Relaxed structures: amorphous Co56B22Ga14C8

A learned potential made each cell by melting and quenching, and DFT then relaxed it at 0 K.

A cell of the glass, with its volume free (22 B, 8 C, 56 Co and 14 Ga atoms), relaxed in r2SCAN:
100
Lattice="9.9066 0 0 0 9.9066 0 0 0 9.9066" pbc="T T T"
Ga 2.828 0.5 0.022
Co 8.377 9.029 0.294
Co 1.059 8.639 0.525
Co 6.748 5.413 0.699
B 6.81 0.223 0.889
Co 5.031 9.19 0.872
B 9.202 2.661 1.048
Ga 2.003 3.259 1.058
Ga 5.088 3.438 1.065
B 4.927 7.169 1.14
Co 9.27 7.009 1.187
Co 0.029 4.694 1.33
Co 6.867 7.591 1.545
Co 0.837 1.151 1.558
Co 1.962 6.381 1.581
B 8.086 4.024 1.685
C 3.846 6.14 1.774
C 9.69 9.405 1.754
Co 8.337 0.976 1.882
Co 3.569 1.738 1.855
Ga 3.04 8.541 2.001
Co 5.851 1.348 2.218
Co 3.249 4.645 2.768
C 1.332 4.923 2.829
Co 6.472 4.059 2.878
Co 8.081 5.779 2.855
B 0.207 6.153 2.86
Co 5.281 6.365 3.021
Co 8.32 8.701 3.027
Co 9.16 2.971 3.11
Co 0.86 8.436 3.18
B 7.325 2.194 3.251
Co 5.721 8.922 3.357
B 7.124 0.435 3.491
Ga 1.954 2.272 3.519
B 6.978 7.324 3.671
Ga 3.839 0.462 3.832
Ga 9.902 0.728 3.812
Ga 4.709 2.97 3.934
Co 1.771 6.377 4.095
Co 3.411 7.997 4.303
Co 1.213 4.224 4.605
Co 9.242 6.974 4.634
B 5.406 7.471 4.733
B 5.954 0.516 4.851
Ga 7.525 3.735 4.941
Ga 3.947 5.649 5.007
Co 7.877 1.306 5.109
Co 6.87 5.966 5.115
B 1.177 7.894 5.225
Co 2.036 9.743 5.448
Co 7.098 8.48 5.45
Co 9.515 9.225 5.601
Ga 9.791 2.755 5.77
Co 4.675 1.634 5.93
B 1.042 5.917 5.905
Co 4.701 9.154 5.879
Ga 2.94 3.274 5.981
Co 5.397 4.097 6.168
Co 8.988 5.17 6.3
B 8.084 6.949 6.443
C 7.959 9.881 6.445
Co 2.64 7.315 6.464
Co 5.382 6.882 6.729
C 0.737 0.143 6.829
B 3.33 0.468 6.929
Co 0.147 7.402 7.055
Co 7.468 3.069 7.245
Co 1.135 4.24 7.188
Co 9.055 1.171 7.285
C 5.644 2.499 7.288
Co 6.505 0.737 7.356
Co 1.671 1.661 7.355
Co 3.629 5.272 7.516
B 5.927 8.622 7.469
B 1.558 6.087 7.661
Co 7.917 8.487 7.814
B 9.148 3.908 7.889
Co 7.245 5.614 7.923
Co 1.954 9.165 7.902
Co 3.937 2.096 8.163
C 5.366 5.768 8.262
Co 4.434 9.509 8.348
B 2.249 3.195 8.515
Co 5.53 3.888 8.628
Co 9.562 5.71 8.799
C 3.577 3.953 8.949
Ga 3.183 7.496 9.063
B 9.572 7.78 9.06
B 6.466 9.496 9.131
Ga 0.259 0.509 9.185
Co 0.357 2.928 9.231
Co 5.901 7.4 9.161
Co 1.971 5.061 9.328
Co 7.891 1.503 9.399
B 7.929 6.994 9.495
Co 8.011 3.81 9.576
Co 5.518 1.39 9.658
B 0.972 6.744 9.828
Co 4.293 5.54 9.904

A cell of the glass, with its volume free (22 B, 8 C, 56 Co and 14 Ga atoms), relaxed in r2SCAN:
100
Lattice="9.8843 0 0 0 9.8843 0 0 0 9.8843" pbc="T T T"
Co 6.356 6.352 0.132
B 0.874 5.949 0.363
C 9.728 7.247 0.38
Co 6.086 2.996 0.47
Co 4.125 9.102 0.656
Co 3.923 6.645 0.773
Co 0.443 1.35 0.903
C 5.484 7.78 0.93
Co 1.537 7.826 0.972
Co 0.984 4.076 1.077
Co 8.909 5.673 1.078
Co 3.66 3.952 1.262
C 6.508 1.336 1.368
Co 8.227 0.665 1.708
Co 8.486 8.031 1.655
B 5.131 5.265 1.756
B 0.17 9.423 1.818
Ga 8.91 3.112 1.944
Co 7.089 4.743 1.861
Co 6.188 9.292 1.898
Co 4.638 1.586 2.043
Ga 2.228 2.184 2.122
C 5.338 3.689 2.128
Co 2.299 9.649 2.212
B 2.251 4.491 2.543
C 4.264 9.738 2.458
Co 6.061 6.926 2.55
Co 1.019 6.033 2.651
B 2.329 7.575 2.815
Co 6.688 2.439 2.877
Co 3.624 5.916 3.108
Co 0.317 0.881 3.384
Ga 8.403 6.494 3.472
Co 0.417 8.279 3.529
Co 0.793 3.572 3.633
Co 4.056 8.319 3.62
B 8.334 1.621 3.709
Co 5.658 4.633 3.816
Co 7.973 9.351 3.82
Co 3.423 3.507 3.938
Co 5.576 0.204 4.01
Co 3.29 0.92 4.095
Co 8.213 4.054 4.104
B 2.173 8.974 4.108
B 2.057 5.114 4.255
B 5.182 6.785 4.32
B 4.987 2.082 4.392
B 6.49 8.075 4.364
B 1.729 2.068 4.632
Co 2.369 7.082 4.901
Co 0.221 5.703 4.975
B 9.479 9.52 5.075
Co 7.052 1.671 5.288
Co 9.496 2.076 5.298
C 6.805 4.255 5.281
C 9.663 3.951 5.4
Co 6.781 6.145 5.376
B 3.382 9.164 5.4
Co 1.443 0.253 5.541
B 6.658 9.553 5.529
B 3.375 2.4 5.598
Co 5.297 3.357 5.833
Co 1.695 3.732 5.82
Ga 4.132 5.425 5.816
Co 5.13 8.179 5.907
Co 0.502 7.989 6.145
Co 7.944 8.195 6.129
Co 4.683 0.853 6.207
Co 8.09 3.882 6.558
Ga 1.769 5.971 6.916
Co 9.315 0.265 7.013
B 8.159 1.884 7.005
Ga 8.9 6.156 7.093
Co 2.69 8.618 7.209
Co 6.88 0.211 7.422
Ga 2.467 1.22 7.423
Co 3.531 3.399 7.451
Co 0.16 2.612 7.55
Ga 6.351 6.841 7.639
C 1.654 3.902 7.745
B 9.145 8.331 7.776
Ga 6.052 2.48 7.904
B 0.916 9.208 7.888
Co 3.928 6.727 8.017
Ga 4.738 9.168 8.19
Co 0.876 7.262 8.615
Co 0.114 4.707 8.718
B 0.468 1.094 8.779
Co 8.298 1.48 9.08
Ga 4.825 4.732 9.064
Ga 7.717 4.361 9.154
Co 2.431 5.163 9.186
Co 1.89 2.731 9.253
B 2.869 7.939 9.3
Ga 7.316 8.547 9.416
Co 2.074 9.86 9.486
Co 6.002 0.657 9.637
Ga 3.922 1.794 9.634
B 9.751 2.852 9.555
Co 9.588 9.141 9.626

A cell of the glass, with its volume free (22 B, 8 C, 56 Co and 14 Ga atoms), relaxed in r2SCAN:
100
Lattice="9.8797 0 0 0 9.8797 0 0 0 9.8797" pbc="T T T"
B 4.732 1.468 0.051
Co 7.337 7.561 0.069
B 3.555 8.407 0.268
Ga 7.936 0.573 0.616
Ga 4.008 5.682 0.557
B 9.187 8.221 0.551
Co 5.703 9.597 0.645
B 0.301 1.643 0.723
C 2.078 3.199 0.893
Co 3.993 3.16 0.852
B 1.437 6.045 0.851
Co 0.191 3.728 1.021
Co 1.29 8.048 0.976
B 1.482 0.292 1.13
Co 3.509 0.485 1.216
Co 6.24 2.2 1.248
Ga 7.228 5.528 1.377
C 5.583 3.966 1.47
Co 5.096 7.37 1.811
C 3.56 8.531 1.838
Co 2.277 4.663 1.905
Co 9.16 6.971 2.079
Co 1.598 1.98 2.323
Co 9.669 9.695 2.302
Ga 7.125 8.456 2.434
Ga 8.512 2.663 2.512
B 0.61 5.494 2.531
Co 2.719 6.993 2.873
Co 2.17 9.317 2.892
Co 4.353 5.23 3.021
B 0.789 7.913 3.014
Co 7.04 0.855 3.054
Co 6.276 3.767 3.15
Co 4.694 9.375 3.128
Ga 4.655 1.894 3.187
Co 8.515 5.016 3.377
Co 6.44 6.192 3.613
B 2.124 5.183 3.748
B 1.023 0.615 3.901
Co 0.528 3.833 3.872
B 4.628 7.138 3.918
Co 3.064 3.485 4.226
Co 9.291 1.463 4.506
B 1.374 2.18 4.475
Co 0.728 6.45 4.462
Ga 8.426 7.373 4.478
Co 2.976 0.909 4.594
Co 0.528 8.873 4.832
B 7.193 4.292 4.875
Co 6.068 8.356 4.88
B 4.846 0.091 5.004
Co 6.803 2.258 5.008
B 8.644 3.26 5.033
Co 3.341 8.398 4.97
Co 5.076 4.474 5.188
Co 3.182 6.001 5.272
B 1.402 4.771 5.443
Ga 7.933 9.689 5.491
C 2.485 2.425 5.653
C 1.755 7.594 5.666
Co 9.042 5.059 5.842
Co 4.506 2.212 5.972
Ga 6.677 6.17 6.011
Co 0.618 2.968 6.226
B 3.749 0.05 6.449
Co 5.851 0.226 6.706
Ga 0.274 0.455 6.817
Co 2.794 4.035 6.831
Co 9.444 7.746 6.827
C 6.247 2.017 6.868
Co 8.229 2.043 6.886
Co 6.624 3.865 6.914
Ga 4.539 7.784 6.861
Co 1.379 6.193 6.951
Co 2.081 8.769 7.127
Co 2.46 1.434 7.198
Co 6.942 7.962 7.441
Co 4.88 5.526 7.627
C 3.022 5.65 7.785
B 1.56 2.991 8.086
Ga 9.711 4.44 8.071
Co 8.09 9.84 8.116
Co 7.709 5.771 8.208
Ga 4.325 3.026 8.312
B 0.823 8 8.549
Co 9.816 2.095 8.643
B 6.071 9.323 8.593
Co 3.989 9.861 8.601
Co 6.306 1.559 8.706
B 8.79 8.024 8.666
Co 2.526 6.976 8.984
C 6.137 6.104 9.169
Co 5.066 7.6 9.156
B 2.158 9.141 9.217
Co 2.092 4.523 9.291
Co 9.842 6.399 9.412
Ga 7.963 3.209 9.52
Co 0.213 9.761 9.505
Co 2.17 1.748 9.625
Co 5.971 4.309 9.57

A cell of the glass, with its volume free (22 B, 8 C, 56 Co and 14 Ga atoms), relaxed in r2SCAN:
100
Lattice="9.9074 0 0 0 9.9074 0 0 0 9.9074" pbc="T T T"
Co 1.586 5.047 0.033
Co 4.065 1.355 0.13
Co 9.753 9.816 0.128
Co 0.555 2.821 0.278
B 5.836 0.394 0.511
Co 5.913 2.931 0.766
B 5.648 5.257 1.091
Co 9.181 5.745 1.077
Co 2.89 8.597 1.064
Co 1.826 0.946 1.194
Co 3.706 5.87 1.259
Co 7.59 0.738 1.446
B 9.581 1.412 1.45
Co 8.376 3.281 1.406
C 4.491 4.12 1.364
Ga 5.517 7.924 1.398
B 0.615 4.326 1.645
Ga 8.833 8.187 1.61
C 3.524 0.354 1.709
Co 2.703 3.482 1.68
Co 1.456 6.244 2.22
Co 5.303 1.012 2.306
Co 7.297 5.53 2.41
B 6.79 2.395 2.506
B 3.287 7.385 2.623
Co 0.575 2.643 2.754
B 8.544 1.907 2.913
Co 9.584 0.065 2.982
Co 5.218 3.687 3.096
B 1.655 4.45 3.15
Co 5.138 6.426 3.187
Co 3.809 9.259 3.237
B 3.11 5.809 3.341
Co 6.888 8.772 3.289
Co 9.568 4.859 3.37
Ga 1.334 8.247 3.557
Ga 1.961 0.997 3.683
Co 7.629 3.567 3.811
Co 8.967 7.257 3.753
C 5.434 0.078 3.877
B 6.903 6.893 4.116
Co 6.973 1.182 4.221
B 6.205 5.178 4.251
Co 2.378 3.219 4.513
B 8.445 9.719 4.608
Co 4.252 1.342 4.74
Co 9.394 1.826 4.731
C 4.292 3.153 4.741
Co 3.478 7.356 4.738
Co 1.618 5.69 4.822
Co 4.009 4.978 4.873
C 9.658 5.657 5.053
Co 7.875 5.55 5.297
Co 5.353 9.017 5.449
Co 0.317 9.503 5.528
B 7.63 2.638 5.573
Co 5.989 3.77 5.623
Co 7.691 8.137 5.636
Co 5.596 6.646 5.723
Ga 2.881 9.464 5.704
Co 0.155 4.054 6.035
Co 0.021 7.186 6.025
B 2.112 7.317 6.099
B 2.215 4.359 6.232
Ga 1.57 1.794 6.327
C 8.984 2.527 6.414
Co 8.193 0.657 6.546
Ga 5.922 1.413 6.501
Co 3.786 3.135 6.627
Co 3.862 7.864 7.214
Ga 4.111 5.425 7.275
Co 7.786 3.546 7.422
Ga 6.957 5.737 7.439
B 0.138 0.19 7.527
Co 1.52 5.905 7.465
Co 4.069 0.515 7.608
Co 1.426 8.518 7.616
Ga 6.4 8.7 7.622
Co 8.861 8.474 7.822
C 0.146 7.099 7.899
Co 1.774 3.51 8.043
Co 9.556 2.054 8.085
Ga 5.63 3.325 8.232
B 3.339 2.259 8.309
B 8.491 0.366 8.548
Co 1.817 0.923 8.618
Ga 9.524 4.685 8.615
B 2.996 9.134 8.831
Co 6.76 1.221 8.902
Co 5.362 6.542 9.23
Ga 2.967 6.839 9.202
Co 4.897 8.989 9.334
B 7.709 3.03 9.386
Co 3.841 4.002 9.461
Ga 7.753 7.198 9.472
Co 7.221 4.891 9.73
Co 0.571 7.423 9.682
C 1.585 9.148 9.679
B 2.408 2.563 9.766
B 8.626 1.621 9.852
